Relaxed structures: P6/mmm SrPd5(10-10) on R-3m KTbS2(10-14)

6 cells of SrPd5(10-10) on 4 of KTbS2(10-14), with [0001] along [20-2-1]; the film is strained by −0.1% and −1.6% in the plane and +1.1% along its normal. The learned potential PET-MAD placed the film on the substrate, for up to three pairs of terminations. DFT then relaxed up to 6 Å on each side of the interface, with the rest of the substrate held and the rest of the film rigid, and the same atoms of each slab alone.

The interface (28 K, 90 Pd, 56 S, 18 Sr and 28 Tb atoms), relaxed in r2SCAN+rVV10:
220
Lattice="0 8.6423 0 -16.153 0 0 0 0 46.08" pbc="T T F"
K -16.148 5.933 6.862
K -12.109 5.933 6.862
K -8.071 5.933 6.862
K -4.033 5.933 6.862
S -14.131 8.427 6.857
S -10.093 8.427 6.857
S -6.055 8.427 6.857
S -2.017 8.427 6.857
Tb -12.115 1.52 7.237
Tb -8.077 1.52 7.237
Tb -4.038 1.52 7.237
Tb 0 1.52 7.237
S -14.132 3.438 7.206
S -10.094 3.438 7.206
S -6.056 3.438 7.206
S -2.018 3.438 7.206
S -12.114 1.644 9.88
S -8.076 1.644 9.88
S -4.038 1.644 9.88
S 0 1.644 9.88
Tb -14.134 3.558 9.954
Tb -10.096 3.558 9.954
Tb -6.058 3.558 9.954
Tb -2.02 3.558 9.954
K -14.132 7.818 9.954
K -10.094 7.818 9.954
K -6.056 7.818 9.954
K -2.018 7.818 9.954
S -12.115 5.407 10.133
S -8.077 5.407 10.133
S -4.039 5.407 10.133
S 0 5.407 10.133
S -14.134 3.533 12.728
S -10.096 3.533 12.728
S -6.057 3.533 12.728
S -2.019 3.533 12.728
K -12.115 1.095 12.906
K -8.076 1.095 12.906
K -4.038 1.095 12.906
K 0 1.095 12.906
Tb -12.115 5.416 12.906
Tb -8.076 5.416 12.906
Tb -4.038 5.416 12.906
Tb 0 5.416 12.906
S -14.134 7.299 13.084
S -10.096 7.299 13.084
S -6.057 7.299 13.084
S -2.019 7.299 13.084
S -12.115 5.42 15.673
S -8.076 5.42 15.673
S -4.038 5.42 15.673
S 0 5.42 15.673
K -14.134 2.982 15.85
K -10.096 2.982 15.85
K -6.057 2.982 15.85
K -2.019 2.982 15.85
Tb -14.134 7.303 15.85
Tb -10.096 7.303 15.85
Tb -6.057 7.303 15.85
Tb -2.019 7.303 15.85
S -12.115 0.543 16.028
S -8.076 0.543 16.028
S -4.038 0.543 16.028
S 0 0.543 16.028
S -14.134 7.307 18.617
S -10.096 7.307 18.617
S -6.057 7.307 18.617
S -2.019 7.307 18.617
Tb -12.115 0.547 18.795
Tb -8.076 0.547 18.795
Tb -4.038 0.547 18.795
Tb 0 0.547 18.795
K -12.115 4.868 18.795
K -8.076 4.868 18.795
K -4.038 4.868 18.795
K 0 4.868 18.795
S -14.134 2.43 18.973
S -10.096 2.43 18.973
S -6.057 2.43 18.973
S -2.019 2.43 18.973
S -16.144 0.533 21.52
S -12.117 0.538 21.523
S -8.087 0.528 21.55
S -4.028 0.525 21.554
Tb -14.131 2.447 21.713
Tb -10.091 2.42 21.739
Tb -6.058 2.413 21.736
Tb -2.018 2.412 21.738
K -14.13 6.745 21.747
K -6.054 6.722 21.695
K -10.079 6.734 21.764
K -2.04 6.728 21.787
S -12.109 4.329 21.917
S -0.003 4.329 21.916
S -8.09 4.279 22
S -4.017 4.264 22.011
S -6.098 2.263 24.423
S -14.127 2.41 24.407
K -16.032 0.001 24.497
K -12.221 0.012 24.506
S -10.13 2.333 24.51
S -1.955 2.3 24.506
S -6.004 5.994 24.64
Tb -16.095 4.262 24.669
Tb -12.16 4.266 24.674
K -8.146 8.54 24.704
K -3.971 8.524 24.714
Tb -4.009 4.12 24.835
Tb -8.088 4.188 24.823
S -10.1 6.077 24.905
S -2.009 6.042 24.971
S -14.134 6.177 25.107
Pd -11.262 2.277 26.658
Pd -5.87 2.31 26.739
Pd -0.791 2.278 26.654
Pd -11.476 6.69 26.727
Pd -0.557 6.695 26.735
Pd -6.189 6.717 26.792
Pd -9.962 4.544 27.304
Pd -2.091 4.55 27.283
Pd -10.025 0.114 27.574
Pd -2.012 0.121 27.569
Pd -15.498 0.258 27.648
Pd -15.545 4.366 27.58
Pd -12.648 4.375 27.584
Pd -7.307 4.449 27.598
Pd -4.741 4.601 27.606
Pd -14.097 6.619 27.562
Pd -4.723 0.092 27.723
Pd -12.684 0.247 27.658
Pd -7.312 0.236 27.72
Pd -3.366 2.356 28.041
Pd -8.763 2.356 28.176
Pd -8.652 6.638 28.294
Pd -14.09 2.336 28.39
Pd -3.28 6.639 28.412
Pd -8.788 4.445 29.849
Pd -3.246 4.383 29.841
Pd -14.091 4.592 29.842
Sr -11.447 6.617 29.814
Sr -0.54 6.615 29.823
Pd -14.091 0.035 29.872
Pd -8.745 0.194 29.909
Pd -3.289 0.249 29.908
Sr -11.365 2.312 29.875
Sr -6.007 2.325 29.899
Sr -0.696 2.311 29.851
Sr -6.014 6.641 29.95
Pd -14.102 2.321 31.359
Pd -8.734 6.623 31.403
Pd -3.287 6.622 31.356
Pd -8.693 2.325 31.479
Pd -3.329 2.323 31.524
Pd -14.082 6.628 31.529
Pd -15.435 0.152 32.225
Pd -12.744 0.153 32.222
Pd -10.051 0.152 32.225
Pd -7.359 0.153 32.222
Pd -4.666 0.152 32.225
Pd -1.975 0.153 32.222
Pd -15.435 4.473 32.225
Pd -12.744 4.475 32.222
Pd -10.051 4.473 32.225
Pd -7.359 4.475 32.222
Pd -4.666 4.473 32.225
Pd -1.975 4.475 32.222
Pd -11.399 2.314 33.009
Pd -6.015 2.314 33.009
Pd -0.631 2.314 33.009
Pd -11.399 6.635 33.009
Pd -6.015 6.635 33.009
Pd -0.631 6.635 33.009
Pd -11.397 0.154 34.563
Pd -6.012 0.154 34.563
Pd -0.628 0.154 34.563
Sr -14.091 2.323 34.556
Sr -8.707 2.323 34.556
Sr -3.323 2.323 34.556
Pd -11.397 4.475 34.563
Pd -6.012 4.475 34.563
Pd -0.628 4.475 34.563
Sr -14.091 6.644 34.556
Sr -8.707 6.644 34.556
Sr -3.323 6.644 34.556
Pd -11.399 2.314 36.094
Pd -6.015 2.314 36.094
Pd -0.63 2.314 36.094
Pd -11.399 6.635 36.094
Pd -6.015 6.635 36.094
Pd -0.63 6.635 36.094
Pd -15.437 0.154 36.918
Pd -12.743 0.154 36.915
Pd -10.053 0.154 36.918
Pd -7.359 0.154 36.915
Pd -4.669 0.154 36.918
Pd -1.974 0.154 36.915
Pd -15.437 4.475 36.918
Pd -12.743 4.475 36.915
Pd -10.053 4.475 36.918
Pd -7.359 4.475 36.915
Pd -4.669 4.475 36.918
Pd -1.974 4.475 36.915
Pd -14.091 2.315 37.702
Pd -8.707 2.315 37.702
Pd -3.322 2.315 37.702
Pd -14.091 6.636 37.702
Pd -8.707 6.636 37.702
Pd -3.322 6.636 37.702
Sr -11.396 2.318 39.117
Sr -6.011 2.318 39.117
Sr -0.627 2.318 39.117
Sr -11.396 6.639 39.117
Sr -6.011 6.639 39.117
Sr -0.627 6.639 39.117
Pd -14.09 0.156 39.267
Pd -8.706 0.156 39.267
Pd -3.321 0.156 39.267
Pd -14.09 4.477 39.267
Pd -8.706 4.477 39.267
Pd -3.321 4.477 39.267

The strained slab of P6/mmm SrPd5(10-10) alone (90 Pd and 18 Sr atoms), relaxed in r2SCAN+rVV10:
108
Lattice="0 8.6423 0 -16.153 0 0 0 0 25.6" pbc="T T F"
Pd -11.393 2.296 6.665
Pd -6.008 2.296 6.665
Pd -0.624 2.296 6.665
Pd -11.393 6.617 6.665
Pd -6.008 6.617 6.665
Pd -0.624 6.617 6.665
Pd -15.447 0.135 7.28
Pd -12.722 0.136 7.28
Pd -10.063 0.135 7.28
Pd -7.338 0.136 7.28
Pd -4.679 0.135 7.28
Pd -1.954 0.136 7.28
Pd -15.447 4.457 7.28
Pd -12.722 4.457 7.28
Pd -10.063 4.457 7.28
Pd -7.338 4.457 7.28
Pd -4.679 4.457 7.28
Pd -1.954 4.457 7.28
Pd -14.085 2.296 7.923
Pd -8.7 2.296 7.923
Pd -3.316 2.296 7.923
Pd -14.085 6.617 7.923
Pd -8.7 6.617 7.923
Pd -3.316 6.617 7.923
Pd -14.084 0.136 9.589
Pd -8.7 0.136 9.589
Pd -3.316 0.136 9.589
Sr -11.392 2.299 9.606
Sr -6.008 2.299 9.606
Sr -0.624 2.299 9.606
Pd -14.084 4.457 9.589
Pd -8.7 4.457 9.589
Pd -3.316 4.457 9.589
Sr -11.392 6.621 9.606
Sr -6.008 6.621 9.606
Sr -0.624 6.621 9.606
Pd -14.085 2.296 11.163
Pd -8.7 2.296 11.163
Pd -3.316 2.296 11.163
Pd -14.085 6.617 11.163
Pd -8.7 6.617 11.163
Pd -3.316 6.617 11.163
Pd -15.429 0.135 11.937
Pd -12.738 0.137 11.934
Pd -10.044 0.135 11.937
Pd -7.353 0.137 11.934
Pd -4.66 0.135 11.937
Pd -1.969 0.137 11.934
Pd -15.429 4.456 11.937
Pd -12.738 4.458 11.934
Pd -10.044 4.456 11.937
Pd -7.353 4.458 11.934
Pd -4.66 4.456 11.937
Pd -1.969 4.458 11.934
Pd -11.393 2.297 12.722
Pd -6.009 2.297 12.722
Pd -0.625 2.297 12.722
Pd -11.393 6.618 12.722
Pd -6.009 6.618 12.722
Pd -0.625 6.618 12.722
Pd -11.391 0.137 14.276
Pd -6.006 0.137 14.276
Pd -0.622 0.137 14.276
Sr -14.085 2.306 14.269
Sr -8.701 2.306 14.269
Sr -3.317 2.306 14.269
Pd -11.391 4.458 14.276
Pd -6.006 4.458 14.276
Pd -0.622 4.458 14.276
Sr -14.085 6.627 14.269
Sr -8.701 6.627 14.269
Sr -3.317 6.627 14.269
Pd -11.393 2.297 15.806
Pd -6.009 2.297 15.806
Pd -0.624 2.297 15.806
Pd -11.393 6.618 15.806
Pd -6.009 6.618 15.806
Pd -0.624 6.618 15.806
Pd -15.431 0.137 16.631
Pd -12.737 0.137 16.627
Pd -10.047 0.137 16.631
Pd -7.352 0.137 16.627
Pd -4.662 0.137 16.631
Pd -1.968 0.137 16.627
Pd -15.431 4.458 16.631
Pd -12.737 4.458 16.627
Pd -10.047 4.458 16.631
Pd -7.352 4.458 16.627
Pd -4.662 4.458 16.631
Pd -1.968 4.458 16.627
Pd -14.085 2.298 17.415
Pd -8.7 2.298 17.415
Pd -3.316 2.298 17.415
Pd -14.085 6.619 17.415
Pd -8.7 6.619 17.415
Pd -3.316 6.619 17.415
Sr -11.39 2.301 18.829
Sr -6.005 2.301 18.829
Sr -0.621 2.301 18.829
Sr -11.39 6.622 18.829
Sr -6.005 6.622 18.829
Sr -0.621 6.622 18.829
Pd -14.084 0.139 18.98
Pd -8.699 0.139 18.98
Pd -3.315 0.139 18.98
Pd -14.084 4.46 18.98
Pd -8.699 4.46 18.98
Pd -3.315 4.46 18.98

The interface (28 K, 90 Pd, 56 S, 18 Sr and 28 Tb atoms), relaxed in r2SCAN+rVV10:
220
Lattice="0 8.6423 0 -16.153 0 0 0 0 46.08" pbc="T T F"
S -14.131 8.427 6.648
S -10.093 8.427 6.648
S -6.055 8.427 6.648
S -2.017 8.427 6.648
K -16.148 5.933 6.653
K -12.109 5.933 6.653
K -8.071 5.933 6.653
K -4.033 5.933 6.653
Tb -12.115 1.52 7.028
Tb -8.077 1.52 7.028
Tb -4.038 1.52 7.028
Tb 0 1.52 7.028
S -14.132 3.438 6.997
S -10.094 3.438 6.997
S -6.056 3.438 6.997
S -2.018 3.438 6.997
S -12.114 1.644 9.671
S -8.076 1.644 9.671
S -4.038 1.644 9.671
S 0 1.644 9.671
Tb -14.134 3.558 9.745
Tb -10.096 3.558 9.745
Tb -6.058 3.558 9.745
Tb -2.02 3.558 9.745
K -14.132 7.818 9.745
K -10.094 7.818 9.745
K -6.056 7.818 9.745
K -2.018 7.818 9.745
S -12.115 5.407 9.924
S -8.077 5.407 9.924
S -4.039 5.407 9.924
S 0 5.407 9.924
S -14.134 3.533 12.519
S -10.096 3.533 12.519
S -6.057 3.533 12.519
S -2.019 3.533 12.519
K -12.115 1.095 12.697
K -8.076 1.095 12.697
K -4.038 1.095 12.697
K 0 1.095 12.697
Tb -12.115 5.416 12.697
Tb -8.076 5.416 12.697
Tb -4.038 5.416 12.697
Tb 0 5.416 12.697
S -14.134 7.299 12.875
S -10.096 7.299 12.875
S -6.057 7.299 12.875
S -2.019 7.299 12.875
S -12.115 5.42 15.464
S -8.076 5.42 15.464
S -4.038 5.42 15.464
S 0 5.42 15.464
K -14.134 2.982 15.642
K -10.096 2.982 15.642
K -6.057 2.982 15.642
K -2.019 2.982 15.642
Tb -14.134 7.303 15.642
Tb -10.096 7.303 15.642
Tb -6.057 7.303 15.642
Tb -2.019 7.303 15.642
S -12.115 0.543 15.819
S -8.076 0.543 15.819
S -4.038 0.543 15.819
S 0 0.543 15.819
S -14.134 7.307 18.408
S -10.096 7.307 18.408
S -6.057 7.307 18.408
S -2.019 7.307 18.408
Tb -12.115 0.547 18.586
Tb -8.076 0.547 18.586
Tb -4.038 0.547 18.586
Tb 0 0.547 18.586
K -12.115 4.868 18.586
K -8.076 4.868 18.586
K -4.038 4.868 18.586
K 0 4.868 18.586
S -14.134 2.43 18.764
S -10.096 2.43 18.764
S -6.057 2.43 18.764
S -2.019 2.43 18.764
S -8.074 0.538 21.336
S -4.035 0.539 21.338
S -12.111 0.551 21.354
S 0.001 0.552 21.356
Tb -10.099 2.425 21.542
Tb -6.053 2.399 21.527
Tb -2.012 2.428 21.546
K -14.132 6.73 21.521
K -6.054 6.77 21.489
Tb -14.131 2.437 21.551
S -8.048 4.331 21.632
S -4.064 4.332 21.644
K -1.998 6.75 21.567
K -10.111 6.752 21.56
S -12.083 4.301 21.711
S -0.022 4.3 21.716
K -8.023 0.062 24.347
S -14.12 2.414 24.347
S -9.969 2.444 24.322
S -2.139 2.445 24.321
Tb -7.981 4.41 24.284
Tb -4.137 4.412 24.306
K -4.093 0.053 24.354
S -6.06 2.41 24.353
K -12.035 8.584 24.407
K -0.062 8.577 24.413
Tb -12.052 4.313 24.491
Tb -0.038 4.302 24.5
S -14.122 6.121 24.554
S -6.062 6.263 24.623
S -10.022 6.136 24.821
S -2.071 6.124 24.83
Pd -6.01 5.129 26.776
Pd -6.015 0.922 26.902
Pd -11.15 5.18 26.907
Pd -0.874 5.185 26.917
Pd -0.677 0.846 27.1
Pd -11.311 0.851 27.085
Sr -8.762 2.81 27.326
Sr -3.242 2.816 27.324
Sr -14.078 7.186 27.313
Sr -8.685 7.213 27.326
Sr -3.309 7.233 27.344
Sr -14.089 2.812 27.354
Pd -6.005 3.043 28.539
Pd -6.001 7.346 28.544
Pd -11.398 3.034 28.618
Pd -0.626 3.034 28.625
Pd -11.364 7.327 28.669
Pd -0.623 7.325 28.683
Pd -15.42 5.156 29.323
Pd -12.734 5.167 29.325
Pd -7.344 5.169 29.325
Pd -4.657 5.167 29.317
Pd -15.431 0.846 29.441
Pd -12.727 0.835 29.426
Pd -7.338 0.849 29.366
Pd -4.668 0.852 29.363
Pd -10.046 5.153 29.448
Pd -1.961 0.844 29.473
Pd -10.045 0.852 29.469
Pd -1.956 5.163 29.462
Pd -14.068 3.014 30.314
Pd -8.666 3.011 30.301
Pd -3.331 3.011 30.299
Pd -14.085 7.308 30.301
Pd -8.685 7.318 30.3
Pd -3.332 7.318 30.312
Pd -14.074 0.84 31.789
Pd -8.666 0.844 31.786
Pd -3.341 0.847 31.787
Sr -11.379 3.013 31.784
Sr -6.001 3.014 31.756
Sr -0.62 3.014 31.785
Pd -14.079 5.166 31.769
Pd -8.657 5.166 31.783
Pd -3.353 5.163 31.785
Sr -11.386 7.319 31.791
Sr -6.007 7.33 31.753
Sr -0.622 7.32 31.797
Pd -14.079 3.007 33.351
Pd -8.695 3.007 33.351
Pd -3.311 3.007 33.351
Pd -14.079 7.328 33.351
Pd -8.695 7.328 33.351
Pd -3.311 7.328 33.351
Pd -15.423 0.845 34.14
Pd -12.732 0.847 34.137
Pd -10.039 0.845 34.14
Pd -7.348 0.847 34.137
Pd -4.655 0.845 34.14
Pd -1.963 0.847 34.137
Pd -15.423 5.166 34.14
Pd -12.732 5.168 34.137
Pd -10.039 5.166 34.14
Pd -7.348 5.168 34.137
Pd -4.655 5.166 34.14
Pd -1.963 5.168 34.137
Pd -11.389 3.007 34.908
Pd -6.005 3.007 34.908
Pd -0.62 3.007 34.908
Pd -11.389 7.328 34.908
Pd -6.005 7.328 34.908
Pd -0.62 7.328 34.908
Pd -11.384 0.846 36.471
Pd -6 0.846 36.471
Pd -0.616 0.846 36.471
Sr -14.081 3.011 36.479
Sr -8.696 3.011 36.479
Sr -3.312 3.011 36.479
Pd -11.384 5.167 36.471
Pd -6 5.167 36.471
Pd -0.616 5.167 36.471
Sr -14.081 7.332 36.479
Sr -8.696 7.332 36.479
Sr -3.312 7.332 36.479
Pd -11.385 3.006 38.148
Pd -6 3.006 38.148
Pd -0.616 3.006 38.148
Pd -11.385 7.327 38.148
Pd -6 7.327 38.148
Pd -0.616 7.327 38.148
Pd -15.406 0.845 38.797
Pd -12.749 0.845 38.795
Pd -10.022 0.845 38.797
Pd -7.365 0.845 38.795
Pd -4.637 0.845 38.797
Pd -1.981 0.845 38.795
Pd -15.406 5.167 38.797
Pd -12.749 5.166 38.795
Pd -10.022 5.167 38.797
Pd -7.365 5.166 38.795
Pd -4.637 5.167 38.797
Pd -1.981 5.166 38.795
Pd -14.079 3.005 39.449
Pd -8.695 3.005 39.449
Pd -3.31 3.005 39.449
Pd -14.079 7.326 39.449
Pd -8.695 7.326 39.449
Pd -3.31 7.326 39.449

The strained slab of P6/mmm SrPd5(10-10) alone (90 Pd and 18 Sr atoms), relaxed in r2SCAN+rVV10:
108
Lattice="0 8.6423 0 -16.153 0 0 0 0 25.6" pbc="T T F"
Pd -11.387 0.847 6.587
Pd -6.003 0.847 6.587
Pd -0.618 0.847 6.587
Pd -11.387 5.168 6.587
Pd -6.003 5.168 6.587
Pd -0.618 5.168 6.587
Sr -14.078 3.009 6.773
Sr -8.694 3.009 6.773
Sr -3.31 3.009 6.773
Sr -14.078 7.33 6.773
Sr -8.694 7.33 6.773
Sr -3.31 7.33 6.773
Pd -11.386 3.008 8.168
Pd -6.002 3.008 8.168
Pd -0.618 3.008 8.168
Pd -11.386 7.329 8.168
Pd -6.002 7.329 8.168
Pd -0.618 7.329 8.168
Pd -15.426 0.847 8.951
Pd -12.73 0.847 8.953
Pd -10.041 0.847 8.951
Pd -7.346 0.847 8.953
Pd -4.657 0.847 8.951
Pd -1.962 0.847 8.953
Pd -15.426 5.168 8.951
Pd -12.73 5.168 8.953
Pd -10.041 5.168 8.951
Pd -7.346 5.168 8.953
Pd -4.657 5.168 8.951
Pd -1.962 5.168 8.953
Pd -14.079 3.008 9.803
Pd -8.695 3.008 9.803
Pd -3.31 3.008 9.803
Pd -14.079 7.329 9.803
Pd -8.695 7.329 9.803
Pd -3.31 7.329 9.803
Pd -14.079 0.847 11.315
Pd -8.695 0.847 11.315
Pd -3.311 0.847 11.315
Sr -11.387 3.009 11.322
Sr -6.003 3.009 11.322
Sr -0.619 3.009 11.322
Pd -14.079 5.168 11.315
Pd -8.695 5.168 11.315
Pd -3.311 5.168 11.315
Sr -11.387 7.33 11.322
Sr -6.003 7.33 11.322
Sr -0.619 7.33 11.322
Pd -14.08 3.007 12.882
Pd -8.696 3.007 12.882
Pd -3.311 3.007 12.882
Pd -14.08 7.329 12.882
Pd -8.696 7.329 12.882
Pd -3.311 7.329 12.882
Pd -15.424 0.846 13.67
Pd -12.733 0.847 13.667
Pd -10.04 0.846 13.67
Pd -7.348 0.847 13.667
Pd -4.655 0.846 13.67
Pd -1.964 0.847 13.667
Pd -15.424 5.167 13.67
Pd -12.733 5.168 13.667
Pd -10.04 5.167 13.67
Pd -7.348 5.168 13.667
Pd -4.655 5.167 13.67
Pd -1.964 5.168 13.667
Pd -11.39 3.007 14.439
Pd -6.005 3.007 14.439
Pd -0.621 3.007 14.439
Pd -11.39 7.328 14.439
Pd -6.005 7.328 14.439
Pd -0.621 7.328 14.439
Pd -11.385 0.847 16.002
Pd -6.001 0.847 16.002
Pd -0.616 0.847 16.002
Sr -14.082 3.012 16.009
Sr -8.697 3.012 16.009
Sr -3.313 3.012 16.009
Pd -11.385 5.168 16.002
Pd -6.001 5.168 16.002
Pd -0.616 5.168 16.002
Sr -14.082 7.333 16.009
Sr -8.697 7.333 16.009
Sr -3.313 7.333 16.009
Pd -11.386 3.007 17.679
Pd -6.001 3.007 17.679
Pd -0.617 3.007 17.679
Pd -11.386 7.328 17.679
Pd -6.001 7.328 17.679
Pd -0.617 7.328 17.679
Pd -15.407 0.846 18.327
Pd -12.75 0.846 18.325
Pd -10.022 0.846 18.327
Pd -7.366 0.846 18.325
Pd -4.638 0.846 18.327
Pd -1.982 0.846 18.325
Pd -15.407 5.167 18.327
Pd -12.75 5.167 18.325
Pd -10.022 5.167 18.327
Pd -7.366 5.167 18.325
Pd -4.638 5.167 18.327
Pd -1.982 5.167 18.325
Pd -14.08 3.006 18.98
Pd -8.695 3.006 18.98
Pd -3.311 3.006 18.98
Pd -14.08 7.327 18.98
Pd -8.695 7.327 18.98
Pd -3.311 7.327 18.98
